Relaxed structures: Ta3WS7Se

In Ta3WS7Se, one S atom in 21 (site 2 of 7) was replaced by Cl, Br or Sb. All runs used one cell of 36 atoms, in which the atoms and the lattice relaxed.

Ta3WS7Se (Cm), relaxed in r2SCAN+D3(BJ):
{"group": "Cm", "cell": {"a": 5.715, "b": 3.3, "c": 24.631, "beta": 94.47}, "sites": [["S", "2a", 0.1472, 0.5, 0.9422], ["S", "2a", 0.1483, 0, 0.445], ["S", "2a", 0.1897, 0.5, 0.0691], ["S", "2a", 0.1908, 0, 0.5718], ["S", "2a", 0.3965, 0, 0.1899], ["S", "2a", 0.3977, 0.5, 0.6936], ["S", "2a", 0.4403, 0.5, 0.8204], ["Se", "2a", 0.4398, 0, 0.319], ["Ta", "2a", 0.0018, 0, 0.0057], ["Ta", "2a", 0.003, 0.5, 0.5086], ["Ta", "2a", 0.2524, 0, 0.7571], ["W", "2a", 0.2503, 0.5, 0.2509]]}

Ta3WS7Se (Cm), relaxed in rVV10:
{"group": "Cm", "cell": {"a": 5.794, "b": 3.345, "c": 24.834, "beta": 94.5}, "sites": [["S", "2a", 0.1471, 0.5, 0.9417], ["S", "2a", 0.1481, 0, 0.4447], ["S", "2a", 0.19, 0.5, 0.0695], ["S", "2a", 0.191, 0, 0.5724], ["S", "2a", 0.3962, 0, 0.1894], ["S", "2a", 0.3975, 0.5, 0.6931], ["S", "2a", 0.4405, 0.5, 0.8209], ["Se", "2a", 0.4401, 0, 0.3197], ["Ta", "2a", 0.0019, 0, 0.0056], ["Ta", "2a", 0.0029, 0.5, 0.5087], ["Ta", "2a", 0.2524, 0, 0.7571], ["W", "2a", 0.2502, 0.5, 0.2506]]}

Ta3WS7Se (Cm), relaxed in HSE06+D3(BJ):
{"group": "Cm", "cell": {"a": 5.635, "b": 3.254, "c": 23.675, "beta": 94.59}, "sites": [["S", "2a", 0.0588, 0, 0.177], ["S", "2a", 0.1033, 0, 0.3092], ["S", "2a", 0.1044, 0.5, 0.8127], ["S", "2a", 0.3081, 0.5, 0.4253], ["S", "2a", 0.3094, 0, 0.9282], ["S", "2a", 0.3525, 0.5, 0.5575], ["S", "2a", 0.3538, 0, 0.0605], ["Se", "2a", 0.0593, 0.5, 0.6785], ["Ta", "2a", 0.2477, 0.5, 0.243], ["Ta", "2a", 0.4969, 0, 0.4912], ["Ta", "2a", 0.4982, 0.5, 0.9943], ["W", "2a", 0.2498, 0, 0.7493]]}

Cl substituting for S (site 2 of 7) in Ta3WS7Se (Cm), 1 in 21, relaxed in r2SCAN+D3(BJ):
36
Lattice="0.0001 5.7099 0.0006 4.9451 2.8551 0.0011 -1.6524 -0.954 -24.6063" pbc="T T T"
S 1.644 0.949 -23.192
S -0.005 3.804 -23.192
S 3.292 3.804 -23.192
S -0.003 1.902 -20.203
S 3.294 1.902 -20.202
S 1.646 4.757 -20.202
Ta -0.003 -0.002 -18.647
Ta 1.645 2.853 -18.646
Ta 3.294 5.708 -18.646
S -0.003 1.903 -17.083
S 3.292 1.901 -17.082
S 1.647 4.756 -17.082
Cl -0.001 -0.001 -14.107
S 1.647 2.854 -14.036
S 3.296 5.709 -14.036
Ta 1.677 0.968 -12.468
Ta -0.001 3.771 -12.468
Ta 3.265 3.824 -12.467
S -0.001 -0.001 -10.976
S 1.647 2.854 -10.907
S 3.295 5.709 -10.906
Se 1.647 0.951 -7.849
Se 0 3.808 -7.849
Se 3.297 3.806 -7.848
W -0.001 1.903 -6.176
W 3.295 1.902 -6.175
W 1.648 4.757 -6.175
S 1.647 0.951 -4.678
S -0.001 3.806 -4.678
S 3.296 3.806 -4.678
S 0 1.903 -1.705
S 3.296 1.903 -1.705
S 1.648 4.758 -1.705
Ta -0.001 0 -0.146
Ta 1.648 2.855 -0.145
Ta 3.296 5.71 -0.145

Cl substituting for S (site 2 of 7) in Ta3WS7Se (Cm), 1 in 21, relaxed in rVV10:
36
Lattice="-0.0001 5.7866 0.0008 5.0112 2.8932 0.0017 -1.6766 -0.968 -24.7387" pbc="T T T"
S 1.663 0.96 -23.298
S -0.007 3.854 -23.298
S 3.333 3.853 -23.297
S -0.004 1.926 -20.325
S 3.337 1.927 -20.324
S 1.666 4.82 -20.324
Ta -0.004 -0.003 -18.744
Ta 1.666 2.891 -18.744
Ta 3.336 5.784 -18.743
S -0.005 1.929 -17.16
S 3.334 1.925 -17.159
S 1.668 4.818 -17.159
Cl -0.002 -0.001 -14.208
S 1.668 2.892 -14.136
S 3.339 5.785 -14.135
Ta 1.701 0.982 -12.543
Ta -0.002 3.818 -12.543
Ta 3.305 3.876 -12.542
S -0.003 -0.002 -11.028
S 1.668 2.892 -10.956
S 3.338 5.785 -10.955
Se 1.667 0.963 -7.912
Se -0.001 3.859 -7.912
Se 3.341 3.856 -7.911
W -0.002 1.928 -6.199
W 3.338 1.927 -6.198
W 1.669 4.821 -6.198
S 1.668 0.963 -4.68
S -0.002 3.857 -4.68
S 3.339 3.856 -4.68
S 0 1.929 -1.724
S 3.34 1.929 -1.724
S 1.67 4.822 -1.724
Ta -0.001 0 -0.144
Ta 1.67 2.893 -0.144
Ta 3.34 5.786 -0.143

Cl substituting for S (site 2 of 7) in Ta3WS7Se (Cm), 1 in 21, relaxed in HSE06+D3(BJ):
36
Lattice="0 5.6288 0.0006 4.8747 2.8144 0.0013 -1.6296 -0.9408 -23.6502" pbc="T T T"
S 1.62 0.935 -22.227
S -0.006 3.749 -22.227
S 3.244 3.75 -22.226
S -0.002 1.873 -19.492
S 3.246 1.874 -19.491
S 1.621 4.69 -19.491
Ta -0.006 -0.003 -17.933
Ta 1.621 2.815 -17.934
Ta 3.248 5.626 -17.933
S -0.003 1.877 -16.368
S 3.242 1.872 -16.367
S 1.624 4.688 -16.367
Cl -0.002 -0.001 -13.598
S 1.624 2.814 -13.55
S 3.249 5.628 -13.549
Ta 1.649 0.952 -11.978
Ta -0.002 3.722 -11.978
Ta 3.223 3.766 -11.977
S -0.002 -0.001 -10.47
S 1.623 2.813 -10.419
S 3.248 5.628 -10.419
Se 1.624 0.937 -7.603
Se -0.001 3.752 -7.603
Se 3.249 3.752 -7.602
W -0.001 1.876 -5.93
W 3.248 1.875 -5.929
W 1.624 4.69 -5.929
S 1.623 0.937 -4.433
S -0.002 3.752 -4.433
S 3.248 3.751 -4.432
S -0.001 1.876 -1.7
S 3.25 1.876 -1.7
S 1.625 4.69 -1.7
Ta 0 0 -0.141
Ta 1.624 2.813 -0.14
Ta 3.248 5.629 -0.139

Br substituting for S (site 2 of 7) in Ta3WS7Se (Cm), 1 in 21, relaxed in r2SCAN+D3(BJ):
36
Lattice="0.0003 5.7195 0.0007 4.9536 2.86 0.0013 -1.656 -0.9561 -24.7057" pbc="T T T"
S 1.646 0.95 -23.309
S -0.005 3.81 -23.309
S 3.297 3.81 -23.308
S -0.003 1.903 -20.314
S 3.3 1.905 -20.313
S 1.647 4.765 -20.313
Ta -0.004 -0.002 -18.757
Ta 1.648 2.858 -18.761
Ta 3.299 5.718 -18.76
S -0.004 1.911 -17.202
S 3.293 1.901 -17.201
S 1.653 4.761 -17.201
Br -0.002 -0.001 -14.266
S 1.65 2.859 -14.032
S 3.301 5.719 -14.031
Ta 1.689 0.975 -12.465
Ta -0.002 3.766 -12.465
Ta 3.261 3.835 -12.465
S -0.002 -0.001 -10.994
S 1.649 2.859 -10.9
S 3.301 5.719 -10.899
Se 1.649 0.952 -7.855
Se -0.001 3.814 -7.855
Se 3.303 3.812 -7.855
W -0.001 1.906 -6.182
W 3.301 1.906 -6.181
W 1.651 4.765 -6.181
S 1.649 0.952 -4.683
S -0.001 3.813 -4.683
S 3.301 3.812 -4.682
S 0 1.906 -1.715
S 3.302 1.907 -1.714
S 1.651 4.766 -1.714
Ta 0 0 -0.163
Ta 1.651 2.859 -0.162
Ta 3.302 5.719 -0.161

Br substituting for S (site 2 of 7) in Ta3WS7Se (Cm), 1 in 21, relaxed in rVV10:
36
Lattice="-0.0001 5.7961 0.0009 5.0194 2.8979 0.0017 -1.6794 -0.9696 -24.8417" pbc="T T T"
S 1.666 0.962 -23.418
S -0.007 3.86 -23.418
S 3.339 3.86 -23.417
S -0.004 1.928 -20.443
S 3.343 1.93 -20.442
S 1.668 4.828 -20.442
Ta -0.004 -0.002 -18.864
Ta 1.669 2.896 -18.868
Ta 3.342 5.794 -18.867
S -0.005 1.936 -17.284
S 3.336 1.926 -17.283
S 1.674 4.824 -17.283
Br -0.002 -0.001 -14.377
S 1.671 2.897 -14.131
S 3.344 5.795 -14.13
Ta 1.713 0.989 -12.539
Ta -0.003 3.813 -12.539
Ta 3.301 3.887 -12.538
S -0.003 -0.002 -11.047
S 1.67 2.896 -10.947
S 3.343 5.794 -10.946
Se 1.67 0.964 -7.916
Se -0.002 3.865 -7.916
Se 3.347 3.862 -7.915
W -0.002 1.932 -6.205
W 3.344 1.93 -6.204
W 1.672 4.828 -6.204
S 1.67 0.964 -4.688
S -0.003 3.863 -4.688
S 3.344 3.862 -4.687
S -0.001 1.932 -1.734
S 3.346 1.932 -1.733
S 1.673 4.83 -1.733
Ta -0.001 0 -0.157
Ta 1.672 2.898 -0.157
Ta 3.345 5.796 -0.156

Br substituting for S (site 2 of 7) in Ta3WS7Se (Cm), 1 in 21, relaxed in HSE06+D3(BJ):
36
Lattice="-0.0001 5.6379 0.0005 4.8824 2.8188 0.0009 -1.6309 -0.9416 -23.7299" pbc="T T T"
S 1.626 0.939 -22.318
S -0.004 3.753 -22.318
S 3.248 3.757 -22.318
S -0.002 1.876 -19.584
S 3.254 1.879 -19.583
S 1.623 4.698 -19.583
Ta -0.002 -0.001 -18.025
Ta 1.625 2.817 -18.029
Ta 3.252 5.636 -18.029
S -0.003 1.884 -16.464
S 3.247 1.875 -16.463
S 1.63 4.694 -16.463
Br -0.001 -0.001 -13.749
S 1.627 2.819 -13.541
S 3.254 5.637 -13.54
Ta 1.66 0.958 -11.97
Ta -0.001 3.719 -11.97
Ta 3.22 3.778 -11.969
S -0.001 -0.001 -10.483
S 1.626 2.818 -10.409
S 3.253 5.637 -10.409
Se 1.625 0.938 -7.608
Se -0.001 3.761 -7.608
Se 3.257 3.757 -7.608
W -0.001 1.88 -5.938
W 3.253 1.878 -5.937
W 1.627 4.697 -5.937
S 1.625 0.938 -4.442
S -0.001 3.759 -4.442
S 3.255 3.757 -4.442
S -0.003 1.881 -1.707
S 3.257 1.88 -1.706
S 1.627 4.695 -1.706
Ta 0.004 0.002 -0.15
Ta 1.627 2.813 -0.149
Ta 3.25 5.64 -0.149

Sb substituting for S (site 2 of 7) in Ta3WS7Se (Cm), 1 in 21, relaxed in r2SCAN+D3(BJ):
36
Lattice="0 5.6977 0.0006 4.9344 2.8489 0.0012 -1.6492 -0.9522 -24.8753" pbc="T T T"
S 1.639 0.946 -23.46
S -0.006 3.796 -23.459
S 3.284 3.795 -23.459
S -0.002 1.902 -20.472
S 3.284 1.896 -20.471
S 1.646 4.745 -20.471
Ta -0.003 -0.002 -18.933
Ta 1.642 2.847 -18.901
Ta 3.287 5.696 -18.9
S -0.003 1.891 -17.353
S 3.292 1.901 -17.352
S 1.636 4.75 -17.353
Sb -0.003 -0.001 -14.796
S 1.643 2.848 -14.096
S 3.287 5.696 -14.095
Ta 1.656 0.956 -12.51
Ta -0.003 3.785 -12.511
Ta 3.276 3.803 -12.511
S -0.001 -0.001 -11.029
S 1.643 2.849 -10.946
S 3.288 5.696 -10.946
Se 1.642 0.948 -7.875
Se -0.001 3.8 -7.875
Se 3.291 3.797 -7.874
W -0.001 1.899 -6.199
W 3.288 1.898 -6.198
W 1.644 4.747 -6.198
S 1.643 0.948 -4.696
S -0.002 3.798 -4.695
S 3.288 3.797 -4.695
S 0 1.898 -1.708
S 3.288 1.899 -1.707
S 1.644 4.748 -1.707
Ta -0.002 -0.001 -0.147
Ta 1.644 2.849 -0.147
Ta 3.29 5.697 -0.146

Sb substituting for S (site 2 of 7) in Ta3WS7Se (Cm), 1 in 21, relaxed in rVV10:
36
Lattice="-0.0001 5.7771 0.0007 5.003 2.8885 0.0014 -1.6729 -0.9658 -25.081" pbc="T T T"
S 1.661 0.959 -23.662
S -0.006 3.848 -23.662
S 3.329 3.848 -23.661
S -0.003 1.929 -20.682
S 3.329 1.922 -20.682
S 1.669 4.811 -20.682
Ta -0.003 -0.002 -19.118
Ta 1.665 2.887 -19.087
Ta 3.332 5.776 -19.087
S -0.003 1.921 -17.509
S 3.335 1.925 -17.508
S 1.662 4.814 -17.509
Sb -0.002 -0.001 -14.922
S 1.665 2.887 -14.195
S 3.333 5.776 -14.195
Ta 1.679 0.97 -12.583
Ta -0.003 3.835 -12.584
Ta 3.32 3.857 -12.583
S -0.002 -0.001 -11.083
S 1.665 2.888 -10.998
S 3.333 5.775 -10.998
Se 1.664 0.961 -7.938
Se 3.336 3.849 -7.937
Se -0.002 3.853 -7.938
W -0.002 1.925 -6.225
W 3.333 1.924 -6.225
W 1.666 4.813 -6.225
S 1.665 0.961 -4.702
S 3.333 3.85 -4.701
S -0.003 3.851 -4.702
S 0 1.925 -1.75
S 3.335 1.925 -1.749
S 1.667 4.814 -1.749
Ta -0.001 -0.001 -0.165
Ta 1.667 2.888 -0.164
Ta 3.335 5.776 -0.164
